Relaxed point defects in SrNb2O6 (P21/c)

Each is one defect in a periodic cell, named by the atoms that it adds and removes. Nearby atoms may have rearranged, and its site needn't be the most stable one. Unless it was free, the lattice is the bulk crystal's, which may come from another functional.

One O vacancy (Nb16O47Sr8), loosely relaxed in r2SCAN:
71
Lattice="7.717 -5.6007 0.0029 7.717 5.6007 0.0029 -0.0649 0 11.0457" pbc="T T T"
O 7.441 -4.019 0.293
O 4.152 1.539 0.282
O 11.82 1.543 0.286
O 7.43 1.577 0.282
Sr 1.93 0.218 0.431
Sr 9.607 0.226 0.447
O 5.789 -1.991 1.43
O 5.787 3.659 1.357
O 9.664 -2.961 1.611
Nb 4.007 -2.604 1.58
Nb 7.793 -2.625 1.601
Nb 11.748 -2.61 1.564
O 9.633 2.579 1.636
Nb 7.778 2.981 1.589
O 11.176 -0.751 2.239
O 3.413 -0.78 2.326
O 8.084 -0.722 2.304
O 8.102 4.872 2.314
O 7.306 -3.537 3.214
O 4.266 2.003 3.196
O 11.97 2.023 3.198
O 7.274 2.071 3.195
Nb 7.604 -5.436 3.934
O 5.74 -0.231 3.893
O 13.465 -0.226 3.883
Nb 3.659 0.203 3.944
Nb 7.591 0.166 3.932
Nb 11.382 0.184 3.918
O 1.883 0.831 4.104
O 9.601 0.802 4.068
Sr 5.758 -2.606 5.094
Sr 5.751 3.007 5.112
O 11.264 -1.252 5.223
O 7.967 -1.229 5.232
O 7.965 4.372 5.242
O 3.555 -1.251 5.253
O 7.409 -4.361 5.811
O 4.097 1.24 5.826
O 7.406 1.24 5.795
O 11.802 1.225 5.781
Sr 9.608 2.581 5.926
Sr 9.618 -3.004 5.969
O 5.779 -0.827 6.941
O 13.482 -0.805 6.95
Nb 3.985 -0.237 7.093
Nb 7.755 -0.156 7.116
Nb 11.691 -0.2 7.111
Nb 7.766 5.447 7.124
O 1.904 0.229 7.175
O 9.617 0.241 7.157
O 3.365 -2.043 7.846
O 8.074 -2.047 7.839
O 8.064 3.543 7.836
O 11.1 -1.973 7.906
O 7.291 -4.84 8.74
O 4.238 0.722 8.748
O 7.242 0.761 8.715
O 11.96 0.797 8.722
O 5.711 -2.58 9.422
O 5.698 3.065 9.435
Nb 7.574 -2.933 9.458
Nb 3.664 2.522 9.453
Nb 11.333 2.593 9.469
Nb 7.561 2.654 9.451
O 9.551 1.972 9.631
O 9.572 -3.54 9.696
Sr 5.72 -0.214 10.638
Sr 13.475 -0.168 10.606
O 3.517 -1.564 10.766
O 7.916 -1.537 10.765
O 7.94 4.054 10.755

One O vacancy (Nb16O47Sr8, charge +1, atomic moments summing to 0.6 μB), loosely relaxed in r2SCAN:
71
Lattice="7.717 -5.6007 0.0029 7.717 5.6007 0.0029 -0.0649 0 11.0457" pbc="T T T"
O 7.47 -4.009 0.29
O 11.805 1.538 0.293
O 4.134 1.639 0.258
O 7.417 1.587 0.291
Sr 1.926 0.221 0.414
Sr 9.577 0.261 0.467
O 5.792 -2.011 1.427
O 5.762 3.659 1.365
O 9.685 -2.94 1.601
Nb 3.992 -2.609 1.581
Nb 7.782 -2.615 1.608
O 9.625 2.601 1.641
Nb 7.757 2.991 1.605
Nb 11.732 -2.633 1.663
O 11.176 -0.761 2.239
O 3.432 -0.759 2.305
O 8.079 -0.721 2.306
O 8.094 4.88 2.302
O 7.331 -3.535 3.209
O 4.298 2.023 3.244
O 11.967 2.026 3.199
O 7.267 2.074 3.206
Nb 7.612 -5.448 3.938
O 5.736 -0.241 3.889
O 13.47 -0.216 3.886
Nb 3.671 0.175 3.948
Nb 7.591 0.164 3.941
Nb 11.386 0.187 3.926
O 1.901 0.814 4.088
O 9.602 0.796 4.061
Sr 5.774 -2.628 5.089
O 3.549 -1.279 5.239
O 11.275 -1.252 5.218
O 7.958 -1.231 5.233
Sr 5.767 3.011 5.165
O 7.971 4.368 5.242
O 7.429 -4.367 5.809
O 4.099 1.201 5.817
O 7.406 1.229 5.802
O 11.798 1.218 5.785
Sr 9.613 -3.007 5.94
Sr 9.592 2.563 5.929
O 5.77 -0.845 6.938
O 13.489 -0.777 6.96
Nb 3.973 -0.286 7.058
Nb 7.752 -0.16 7.131
Nb 11.689 -0.198 7.113
Nb 7.77 5.45 7.133
O 1.921 0.211 7.18
O 9.615 0.221 7.167
O 3.373 -2.085 7.827
O 8.076 -2.05 7.834
O 11.131 -2.029 7.837
O 8.046 3.541 7.838
O 4.249 0.682 8.744
O 7.223 0.765 8.718
O 7.319 -4.838 8.75
O 11.929 0.75 8.755
O 5.71 -2.602 9.423
Nb 3.709 2.453 9.356
O 5.678 3.089 9.449
Nb 7.58 -2.923 9.458
Nb 11.335 2.584 9.474
Nb 7.564 2.659 9.459
O 9.537 1.987 9.632
O 9.603 -3.503 9.678
Sr 13.498 -0.14 10.629
Sr 5.724 -0.217 10.671
O 3.519 -1.568 10.755
O 7.915 -1.524 10.761
O 7.928 4.056 10.753

One O vacancy (Nb16O47Sr8, charge +2), loosely relaxed in r2SCAN:
71
Lattice="7.717 -5.6007 0.0029 7.717 5.6007 0.0029 -0.0649 0 11.0457" pbc="T T T"
O 4.102 1.869 0.193
O 7.517 -3.998 0.29
O 11.782 1.533 0.301
O 7.381 1.608 0.299
Sr 1.925 0.226 0.396
Sr 9.537 0.312 0.493
O 5.796 -2.035 1.422
O 5.743 3.703 1.387
O 9.708 -2.924 1.627
Nb 3.992 -2.61 1.58
Nb 7.798 -2.608 1.619
O 9.61 2.625 1.645
Nb 7.744 3.009 1.622
Nb 11.73 -2.58 1.773
O 11.163 -0.74 2.238
O 3.451 -0.73 2.26
O 8.071 -0.715 2.306
O 8.088 4.896 2.293
O 7.349 -3.535 3.21
O 11.958 2.034 3.203
O 7.257 2.076 3.213
O 4.342 2.024 3.287
Nb 7.604 -5.454 3.942
O 5.73 -0.269 3.881
O 13.466 -0.213 3.893
Nb 3.671 0.162 3.924
Nb 7.574 0.162 3.947
Nb 11.38 0.211 3.96
O 1.915 0.802 4.074
O 9.597 0.792 4.062
Sr 5.79 -2.65 5.077
O 3.535 -1.315 5.204
O 11.276 -1.25 5.225
O 7.955 -1.227 5.239
Sr 5.778 3.013 5.215
O 7.974 4.367 5.245
O 7.443 -4.37 5.808
O 4.1 1.164 5.798
O 7.394 1.221 5.806
O 11.79 1.213 5.797
Sr 9.609 -3.008 5.917
Sr 9.569 2.544 5.929
O 5.761 -0.873 6.933
O 13.491 -0.748 6.971
Nb 3.963 -0.365 6.972
Nb 7.755 -0.161 7.139
Nb 11.692 -0.212 7.125
Nb 7.787 5.454 7.137
O 1.938 0.196 7.182
O 9.608 0.212 7.182
O 3.375 -2.135 7.804
O 11.17 -2.094 7.799
O 8.079 -2.048 7.831
O 8.014 3.538 7.838
O 4.256 0.607 8.718
O 7.195 0.777 8.722
O 7.356 -4.836 8.76
O 11.886 0.693 8.798
Nb 3.773 2.321 9.26
O 5.719 -2.638 9.432
Nb 7.598 -2.918 9.456
Nb 11.328 2.572 9.474
Nb 7.547 2.669 9.467
O 5.63 3.136 9.462
O 9.65 -3.477 9.641
O 9.514 2.011 9.638
Sr 13.532 -0.086 10.649
O 3.529 -1.57 10.739
Sr 5.742 -0.237 10.696
O 7.914 4.062 10.749
O 7.926 -1.515 10.763

One O vacancy (Nb16O47Sr8, charge +2), loosely relaxed in HSE06:
71
Lattice="7.717 -5.6007 0.0029 7.717 5.6007 0.0029 -0.0649 0 11.0457" pbc="T T T"
O 7.439 -4.034 0.262
O 4.116 1.574 0.267
O 7.455 1.582 0.286
O 11.825 1.577 0.286
Sr 1.921 0.2 0.403
Sr 9.634 0.204 0.378
O 5.794 -2.021 1.471
O 5.769 3.575 1.488
O 9.63 -3.026 1.615
Nb 7.792 -2.671 1.572
Nb 4.011 -2.624 1.588
Nb 11.711 -2.607 1.565
Nb 7.798 2.941 1.605
O 9.64 2.587 1.666
O 8.129 -0.776 2.35
O 3.397 -0.767 2.38
O 11.1 -0.792 2.358
O 8.144 4.857 2.387
O 7.412 -3.654 3.201
O 4.089 1.947 3.195
O 7.251 1.985 3.176
O 12.01 1.965 3.18
O 5.839 -0.354 3.857
O 13.382 -0.372 3.862
Nb 4.082 0.087 3.909
Nb 15.138 0.084 3.922
Nb 7.814 0.177 3.933
Nb 11.374 0.18 3.941
O 9.609 0.896 4.098
Sr 5.822 -2.634 5.174
O 3.547 -1.226 5.198
O 8.002 -1.209 5.237
O 11.239 -1.21 5.249
Sr 5.725 2.959 5.178
O 7.97 4.369 5.207
O 7.538 -4.4 5.692
O 3.964 1.201 5.695
O 7.413 1.229 5.784
O 11.816 1.24 5.785
Sr 9.623 2.635 5.979
Sr 9.62 -2.927 6.084
O 5.748 -0.734 6.891
O 13.485 -0.743 6.903
Nb 3.959 -0.199 7.105
Nb 11.705 -0.154 7.116
Nb 7.757 -0.113 7.135
O 1.898 0.2 7.145
O 9.611 0.22 7.149
Nb 7.772 5.435 7.118
O 8.013 -2.006 7.848
O 3.422 -1.985 7.856
O 11.157 -1.979 7.873
O 8.04 3.587 7.854
O 7.274 -4.809 8.668
O 4.214 0.821 8.665
O 7.277 0.788 8.728
O 11.926 0.817 8.716
O 5.712 -2.574 9.421
O 5.719 3.029 9.427
Nb 7.552 -2.936 9.45
Nb 3.627 2.616 9.47
Nb 11.345 2.631 9.485
Nb 7.557 2.673 9.474
O 9.569 -3.566 9.59
O 9.57 2.053 9.618
Sr 5.725 -0.196 10.631
Sr 13.428 -0.197 10.628
O 3.542 -1.56 10.797
O 7.904 -1.58 10.786
O 11.244 -1.572 10.799
O 7.89 4.037 10.808

One O vacancy (Nb16O47Sr8, charge +1, atomic moments summing to 0.9 μB), loosely relaxed in HSE06:
71
Lattice="7.717 -5.6007 0.0029 7.717 5.6007 0.0029 -0.0649 0 11.0457" pbc="T T T"
O 7.432 -4.024 0.264
O 4.117 1.571 0.267
O 7.437 1.575 0.277
O 11.813 1.587 0.287
Sr 1.908 0.209 0.399
Sr 9.626 0.204 0.386
O 5.78 -2.018 1.466
O 5.754 3.581 1.495
O 9.637 -3.035 1.619
Nb 7.762 -2.658 1.598
Nb 3.98 -2.601 1.592
Nb 11.678 -2.608 1.566
O 9.615 2.588 1.65
Nb 7.77 2.943 1.597
O 8.122 -0.769 2.338
O 11.105 -0.78 2.327
O 8.156 4.844 2.347
O 3.391 -0.742 2.376
O 7.401 -3.625 3.182
O 4.109 1.961 3.207
O 7.246 1.983 3.176
O 11.942 2.021 3.183
O 5.843 -0.359 3.859
O 13.398 -0.213 3.876
Nb 4.096 0.095 3.913
Nb 15.231 0.056 3.934
Nb 7.865 0.195 3.939
Nb 11.455 0.158 3.932
O 9.619 0.878 4.108
Sr 5.832 -2.667 5.133
O 3.53 -1.216 5.197
O 8 -1.218 5.235
Sr 5.74 2.99 5.154
O 11.25 -1.217 5.274
O 7.972 4.331 5.26
O 7.566 -4.404 5.716
O 3.99 1.207 5.702
O 7.401 1.224 5.783
O 11.812 1.245 5.806
Sr 9.634 2.608 5.979
Sr 9.628 -2.927 6.085
O 5.744 -0.763 6.884
O 13.49 -0.725 6.916
Nb 3.958 -0.209 7.101
Nb 11.695 -0.161 7.109
Nb 7.747 -0.133 7.124
Nb 7.776 5.428 7.124
O 1.914 0.209 7.156
O 9.598 0.217 7.156
O 8.011 -2.021 7.844
O 3.417 -1.996 7.854
O 11.156 -1.992 7.876
O 8.054 3.578 7.869
O 7.281 -4.827 8.687
O 4.224 0.809 8.665
O 7.26 0.776 8.716
O 11.91 0.802 8.726
O 5.704 -2.579 9.421
O 5.714 3.028 9.419
Nb 7.55 -2.939 9.456
Nb 3.629 2.606 9.467
Nb 11.339 2.62 9.487
Nb 7.552 2.657 9.471
O 9.569 -3.574 9.592
O 9.561 2.038 9.618
Sr 5.718 -0.209 10.628
Sr 13.417 -0.197 10.632
O 3.519 -1.551 10.774
O 7.907 -1.569 10.757
O 11.239 -1.575 10.788
O 7.878 4.033 10.795

One Nb vacancy (Nb15O48Sr8, net moment 1 μB), relaxed in r2SCAN:
71
Lattice="7.717 -5.6007 0.0029 7.717 5.6007 0.0029 15.369 0 11.0514" pbc="T T T"
O 7.449 -4 0.294
O 11.861 1.506 0.346
O 7.496 1.616 0.328
Sr 9.632 0.208 0.439
O 4.107 1.62 0.355
Sr 1.932 0.25 0.465
O 13.563 -1.947 1.44
O 5.756 -2.003 1.507
O 9.628 -2.976 1.632
Nb 7.805 -2.616 1.622
Nb 11.736 2.865 1.584
Nb 7.761 3.009 1.627
Nb 11.743 -2.565 1.707
O 9.69 2.734 1.668
O 8.109 -0.774 2.341
O 11.1 -0.729 2.37
O 15.864 -0.693 2.413
O 11.092 4.818 2.821
O 12.02 1.937 3.2
O 15.128 1.97 3.223
O 7.326 2.057 3.177
O 11.899 -3.334 3.275
O 5.849 -0.276 3.906
O 13.392 -0.335 3.901
O 18.471 -0.422 4.034
Nb 7.549 0.144 3.952
Nb 15.122 0.103 3.959
Nb 11.278 0.218 3.992
O 9.605 0.902 4.14
O 18.904 -1.265 5.046
Sr 13.389 -2.69 5.129
Sr 13.486 3.074 5.074
O 15.664 -1.222 5.239
O 11.23 -1.178 5.315
O 15.7 4.389 5.295
O 15.218 1.216 5.728
O 15.121 -4.362 5.834
O 11.798 1.271 5.831
Sr 17.274 -3.01 6.03
O 19.476 1.411 6.121
Sr 17.347 2.672 6.076
O 21.158 -0.762 6.927
O 13.476 -0.734 6.952
Nb 11.697 -0.152 7.128
Nb 15.479 -0.159 7.124
Nb 23.171 -0.135 7.132
O 17.326 0.154 7.132
Nb 19.429 -0.036 7.179
O 25.023 0.216 7.189
O 15.742 -2.008 7.887
O 18.844 -2 7.869
O 23.461 -2.014 7.908
O 18.871 3.655 7.952
O 19.631 -4.734 8.717
O 15.016 0.806 8.676
O 22.73 0.785 8.748
O 19.633 0.763 8.845
Nb 19.075 -2.923 9.453
Nb 23.002 -2.924 9.503
O 21.15 -2.585 9.483
Nb 23.018 2.663 9.501
O 21.176 2.988 9.479
Nb 19.063 2.661 9.563
O 17.288 2.042 9.652
O 25.035 2.058 9.667
Sr 28.896 -0.201 10.598
Sr 21.157 -0.161 10.725
O 23.334 -1.552 10.807
O 26.688 -1.497 10.755
O 23.37 4.063 10.778
O 18.99 -1.574 10.876
